Relaxed surfaces of KBa2Sb2O7 (I4/mmm)

Miller indices refer to the conventional cell with roughly a = 4.1 Å, c = 21.4 Å. A slab's termination, or an adsorbate's site, needn't be the most stable one. Unless it was free, the lattice is the bulk crystal's, which may come from another functional.

A (001) slab (2 Ba, 1 K, 7 O and 2 Sb atoms), relaxed in r2SCAN:
12
Lattice="4.141 0 0 0 4.141 0 0 0 23.9721" pbc="T T F"
O 0 0 7.943
Ba 2.071 2.071 8.014
O 2.071 0 9.873
O 0 2.071 9.873
Sb 0 0 9.958
O 0 0 11.986
K 2.071 2.071 11.986
Sb 0 0 14.014
O 2.071 0 14.099
O 0 2.071 14.099
O 0 0 16.029
Ba 2.071 2.071 15.958
